Relaxed structures from a DFT study of NiO(acac) adsorbed on Ni(111)

They can include metastable forms and reference structures, such as a clean host or a free molecule. Learned potentials proposed many of the starting structures, and made any amorphous part.

A slab (C5H7Ni65O3, net moment 39.9 μB), relaxed in rev-vdW-DF2 with the first 32 atoms held:
80
Lattice="9.8909 0 0 -4.9455 8.5658 0 0 0 22.5" pbc="T T F"
Ni 0 0 6
Ni 2.473 0 6
Ni 4.946 0 6
Ni 7.418 0 6
Ni -1.236 2.141 6
Ni 1.236 2.141 6
Ni 3.709 2.141 6
Ni 6.182 2.141 6
Ni -2.473 4.283 6
Ni 0 4.283 6
Ni 2.473 4.283 6
Ni 4.946 4.283 6
Ni -3.709 6.424 6
Ni -1.236 6.424 6
Ni 1.236 6.424 6
Ni 3.709 6.424 6
Ni 0 1.428 8.019
Ni 2.473 1.428 8.019
Ni 4.946 1.428 8.019
Ni 7.418 1.428 8.019
Ni -1.236 3.569 8.019
Ni 1.236 3.569 8.019
Ni 3.709 3.569 8.019
Ni 6.182 3.569 8.019
Ni -2.473 5.71 8.019
Ni 0 5.71 8.019
Ni 2.473 5.71 8.019
Ni 4.946 5.71 8.019
Ni -3.709 7.852 8.019
Ni -1.236 7.852 8.019
Ni 1.236 7.852 8.019
Ni 3.709 7.852 8.019
Ni 1.241 0.712 10.016
Ni 3.717 0.718 10.019
Ni 6.178 0.697 10.027
Ni 8.65 0.705 10.037
Ni -0.011 2.844 10.04
Ni 7.416 2.835 9.998
Ni 2.477 2.857 10.023
Ni -1.224 5.009 10.014
Ni 1.25 4.998 10.019
Ni 6.178 5.005 10.026
Ni -2.468 7.126 10.05
Ni 4.963 7.126 10.043
Ni 4.953 2.874 10.073
Ni 3.732 4.989 10.056
Ni -0.021 7.118 10.059
Ni 2.473 7.155 10.058
Ni -2.426 4.271 11.89
Ni 2.473 0.024 12
Ni 1.247 2.146 12.019
Ni 3.682 2.142 12.025
Ni 6.104 2.079 12.039
Ni 0.033 4.286 11.998
Ni 2.473 4.283 12.028
Ni 1.225 6.415 12.028
Ni 3.689 6.434 12.009
Ni -0.051 8.52 12.009
Ni -4.912 8.564 11.997
Ni -1.186 2.139 12.086
Ni -3.718 6.443 12.142
Ni 2.472 8.541 12.147
Ni 4.959 4.296 12.196
Ni -1.283 6.392 12.21
O 7.409 1.567 13.324
Ni 6.87 3.273 13.921
O 5.631 4.696 14.088
C 6.042 5.994 14.097
C -2.407 6.326 14.106
H -2.234 7.374 14.384
H 4.065 6.701 14.612
C -1.451 5.43 14.748
H -4.549 7.949 14.742
O -1.634 4.189 14.925
C 5.114 6.884 14.894
H -0.009 7.034 15.006
H 0.636 5.375 15.237
C -0.229 6.032 15.395
H 5.228 6.645 15.968
H -0.408 6.097 16.482

A slab (C5H7Ni65O3, net moment 40.7 μB), relaxed in rev-vdW-DF2 with the first 32 atoms held:
80
Lattice="9.8909 0 0 -4.9455 8.5658 0 0 0 22.5" pbc="T T F"
Ni 0 0 6
Ni 2.473 0 6
Ni 4.946 0 6
Ni 7.418 0 6
Ni -1.236 2.141 6
Ni 1.236 2.141 6
Ni 3.709 2.141 6
Ni 6.182 2.141 6
Ni -2.473 4.283 6
Ni 0 4.283 6
Ni 2.473 4.283 6
Ni 4.946 4.283 6
Ni -3.709 6.424 6
Ni -1.236 6.424 6
Ni 1.236 6.424 6
Ni 3.709 6.424 6
Ni 0 1.428 8.019
Ni 2.473 1.428 8.019
Ni 4.946 1.428 8.019
Ni 7.418 1.428 8.019
Ni -1.236 3.569 8.019
Ni 1.236 3.569 8.019
Ni 3.709 3.569 8.019
Ni 6.182 3.569 8.019
Ni -2.473 5.71 8.019
Ni 0 5.71 8.019
Ni 2.473 5.71 8.019
Ni 4.946 5.71 8.019
Ni -3.709 7.852 8.019
Ni -1.236 7.852 8.019
Ni 1.236 7.852 8.019
Ni 3.709 7.852 8.019
Ni 1.232 0.7 10.038
Ni 3.716 0.723 10.038
Ni 6.192 0.709 10.021
Ni -0.001 2.859 10.005
Ni 2.485 2.859 10.018
Ni 4.948 2.856 10.038
Ni 7.424 2.853 10.018
Ni -1.232 4.993 10.024
Ni -2.47 7.136 10.021
Ni 0.005 7.133 10.022
Ni 2.478 7.133 10.024
Ni 8.679 0.701 10.06
Ni 1.257 4.988 10.054
Ni 3.716 4.995 10.053
Ni 6.163 4.987 10.056
Ni 4.952 7.154 10.062
Ni 1.202 2.138 11.938
Ni 6.229 2.115 12.006
Ni -1.243 2.151 12.001
Ni -2.467 4.282 12.019
Ni -0.013 4.294 12.024
Ni -3.698 6.412 12.016
Ni -1.229 6.418 12.018
Ni 1.231 6.435 12.027
Ni 3.709 6.468 12.015
Ni -2.453 8.545 12.005
Ni 0.02 8.546 12.015
Ni 2.474 8.558 12.019
Ni 3.74 2.092 12.07
Ni 2.435 4.324 12.133
Ni 4.971 4.285 12.148
Ni 0.022 0.019 12.272
O 3.655 3.5 13.335
Ni 2.131 2.66 14.039
C 0.178 0.226 14.395
H 4.442 7.966 14.632
C -0.343 1.534 14.745
O 2.459 0.857 14.82
O 0.365 2.59 14.76
H -3.654 6.378 14.786
C -3.382 8.53 14.76
H 7.497 0.851 14.889
H 7.718 2.629 15.026
H -1.962 6.938 15.039
C -3.019 7.151 15.245
C 8.145 1.649 15.276
H -3.173 7.121 16.338
H 8.187 1.561 16.377

A slab (C5H7Ni65O3, net moment 40.3 μB), relaxed in rev-vdW-DF2 with the first 32 atoms held:
80
Lattice="9.8909 0 0 -4.9455 8.5658 0 0 0 22.5" pbc="T T F"
Ni 0 0 6
Ni 2.473 0 6
Ni 4.946 0 6
Ni 7.418 0 6
Ni -1.236 2.141 6
Ni 1.236 2.141 6
Ni 3.709 2.141 6
Ni 6.182 2.141 6
Ni -2.473 4.283 6
Ni 0 4.283 6
Ni 2.473 4.283 6
Ni 4.946 4.283 6
Ni -3.709 6.424 6
Ni -1.236 6.424 6
Ni 1.236 6.424 6
Ni 3.709 6.424 6
Ni 0 1.428 8.019
Ni 2.473 1.428 8.019
Ni 4.946 1.428 8.019
Ni 7.418 1.428 8.019
Ni -1.236 3.569 8.019
Ni 1.236 3.569 8.019
Ni 3.709 3.569 8.019
Ni 6.182 3.569 8.019
Ni -2.473 5.71 8.019
Ni 0 5.71 8.019
Ni 2.473 5.71 8.019
Ni 4.946 5.71 8.019
Ni -3.709 7.852 8.019
Ni -1.236 7.852 8.019
Ni 1.236 7.852 8.019
Ni 3.709 7.852 8.019
Ni 1.242 0.708 10.022
Ni 6.173 0.702 10.044
Ni 8.659 0.708 10.025
Ni 0.002 2.85 10.02
Ni 2.481 2.846 10.027
Ni 4.954 2.851 10.014
Ni -1.231 4.997 10.03
Ni 1.237 5 10.021
Ni 3.713 4.997 10.019
Ni 6.192 5 10.046
Ni -2.47 7.131 10.026
Ni 2.477 7.137 10.015
Ni 3.726 0.699 10.052
Ni 7.422 2.867 10.053
Ni 4.961 7.128 10.052
Ni -0.002 7.156 10.082
Ni 2.455 0.028 11.998
Ni 9.881 0.004 12.034
Ni -1.223 2.124 12.022
Ni 1.237 2.139 12.016
Ni 3.707 2.149 12.011
Ni 6.191 2.137 12.005
Ni 0.05 4.245 12.01
Ni 2.477 4.279 12.021
Ni 4.906 4.26 12
Ni -1.19 6.395 12.042
Ni 1.262 6.411 12.008
Ni 3.697 6.418 12.019
Ni 2.489 8.555 12.008
Ni 7.429 4.219 12.119
Ni 6.123 6.438 12.134
Ni 4.968 0.03 12.26
O -2.497 5.702 13.294
Ni -2.3 7.342 14.072
C 5.011 0.559 14.347
H 5.873 1.225 14.47
C 3.749 1.168 14.738
O 2.657 0.519 14.788
H 4.52 3.188 14.82
H 2.454 8.017 14.804
C 0.299 7.779 14.859
H 2.754 3.03 15.136
H 1.874 6.344 15.118
O -0.624 6.939 15.056
C 3.739 2.568 15.283
C 1.688 7.409 15.307
H 3.942 2.516 16.368
H 1.757 7.584 16.394

A slab (C5H7Ni65O3, net moment 40.3 μB), relaxed in rev-vdW-DF2 with the first 32 atoms held:
80
Lattice="9.8909 0 0 -4.9455 8.5658 0 0 0 22.5" pbc="T T F"
Ni 0 0 6
Ni 2.473 0 6
Ni 4.946 0 6
Ni 7.418 0 6
Ni -1.236 2.141 6
Ni 1.236 2.141 6
Ni 3.709 2.141 6
Ni 6.182 2.141 6
Ni -2.473 4.283 6
Ni 0 4.283 6
Ni 2.473 4.283 6
Ni 4.946 4.283 6
Ni -3.709 6.424 6
Ni -1.236 6.424 6
Ni 1.236 6.424 6
Ni 3.709 6.424 6
Ni 0 1.428 8.019
Ni 2.473 1.428 8.019
Ni 4.946 1.428 8.019
Ni 7.418 1.428 8.019
Ni -1.236 3.569 8.019
Ni 1.236 3.569 8.019
Ni 3.709 3.569 8.019
Ni 6.182 3.569 8.019
Ni -2.473 5.71 8.019
Ni 0 5.71 8.019
Ni 2.473 5.71 8.019
Ni 4.946 5.71 8.019
Ni -3.709 7.852 8.019
Ni -1.236 7.852 8.019
Ni 1.236 7.852 8.019
Ni 3.709 7.852 8.019
Ni 3.717 0.714 10.022
Ni 6.203 0.702 10.043
Ni 8.666 0.699 10.005
Ni 2.462 2.848 10.05
Ni 0.016 2.865 10.05
Ni 4.942 2.856 10.016
Ni 7.417 2.858 10.006
Ni 6.2 4.983 10.032
Ni -2.465 7.136 10.019
Ni 0.007 7.136 10.018
Ni 2.484 7.133 10.042
Ni 4.955 7.124 10.021
Ni 1.242 0.726 10.063
Ni -1.216 4.982 10.055
Ni 1.22 4.981 10.061
Ni 3.709 5.015 10.054
Ni 8.614 2.15 11.918
Ni 4.95 0.003 12.022
Ni 3.729 2.136 12.02
Ni 6.159 2.149 12.002
Ni 2.499 4.293 12.007
Ni 4.957 4.277 12.018
Ni -3.654 6.381 12.003
Ni -1.225 6.436 12.011
Ni 1.211 6.427 12
Ni -4.854 8.506 12.028
Ni -2.425 8.55 12.018
Ni 7.385 0.013 12.101
Ni -2.465 4.27 12.057
Ni 3.722 6.409 12.144
Ni 1.257 2.13 12.159
Ni -0.006 4.289 12.271
O 3.75 7.993 13.325
Ni -0.615 1.131 13.936
O 0.806 2.409 14.121
C 0.566 3.734 14.204
C -0.783 4.258 14.248
H 2.66 4.24 14.434
H -0.85 5.321 14.504
C -1.894 3.478 14.775
H 1.534 5.592 14.783
O 8.01 2.219 14.92
C 1.679 4.507 14.867
H 6.717 5.222 14.938
H 5.908 3.643 15.227
C 6.831 4.22 15.373
H 1.702 4.228 15.937
H 7 4.322 16.459

A slab (C5H7Ni65O3, net moment 40.3 μB), relaxed in rev-vdW-DF2 with the first 32 atoms held:
80
Lattice="9.8909 0 0 -4.9455 8.5658 0 0 0 22.5" pbc="T T F"
Ni 0 0 6
Ni 2.473 0 6
Ni 4.946 0 6
Ni 7.418 0 6
Ni -1.236 2.141 6
Ni 1.236 2.141 6
Ni 3.709 2.141 6
Ni 6.182 2.141 6
Ni -2.473 4.283 6
Ni 0 4.283 6
Ni 2.473 4.283 6
Ni 4.946 4.283 6
Ni -3.709 6.424 6
Ni -1.236 6.424 6
Ni 1.236 6.424 6
Ni 3.709 6.424 6
Ni 0 1.428 8.019
Ni 2.473 1.428 8.019
Ni 4.946 1.428 8.019
Ni 7.418 1.428 8.019
Ni -1.236 3.569 8.019
Ni 1.236 3.569 8.019
Ni 3.709 3.569 8.019
Ni 6.182 3.569 8.019
Ni -2.473 5.71 8.019
Ni 0 5.71 8.019
Ni 2.473 5.71 8.019
Ni 4.946 5.71 8.019
Ni -3.709 7.852 8.019
Ni -1.236 7.852 8.019
Ni 1.236 7.852 8.019
Ni 3.709 7.852 8.019
Ni 1.24 0.713 10.02
Ni 3.719 0.716 10.045
Ni 6.188 0.713 10.03
Ni 8.656 0.716 10.021
Ni 4.948 2.848 10.027
Ni 0.005 2.854 10.015
Ni -1.245 4.984 10.044
Ni 1.242 4.99 10.025
Ni 3.716 4.99 10.023
Ni -2.464 7.133 10.014
Ni 2.476 7.132 10.02
Ni 4.954 7.129 10.026
Ni 2.489 2.845 10.052
Ni 7.417 2.872 10.081
Ni 6.2 4.981 10.054
Ni 0.005 7.149 10.052
Ni -1.21 2.126 12.007
Ni 1.225 2.134 12.019
Ni 6.227 2.11 12.041
Ni 0.018 4.272 12.008
Ni 2.464 4.287 12.034
Ni 4.93 4.311 12.003
Ni -3.709 6.431 12.009
Ni -1.228 6.419 12.004
Ni 1.25 6.406 12.022
Ni 3.711 6.421 12.018
Ni -2.512 8.542 12
Ni 2.523 8.527 12.01
Ni -4.941 8.56 12.021
Ni 3.65 2.156 12.132
Ni 0.011 8.5 12.118
Ni -2.445 4.307 12.263
O 4.917 1.417 13.292
Ni 5.13 3.051 14.075
C -2.355 4.766 14.363
H -1.475 5.408 14.485
H 0.002 3.575 14.806
O 5.181 4.791 14.797
C 6.29 5.409 14.752
H -2.776 7.407 14.823
C 7.732 3.414 14.876
O 6.786 2.602 15.07
H 5.347 7.298 15.143
H -0.635 1.929 15.155
C -0.782 3.004 15.323
C -3.572 6.811 15.291
H -0.7 3.199 16.407
H -3.367 6.758 16.375
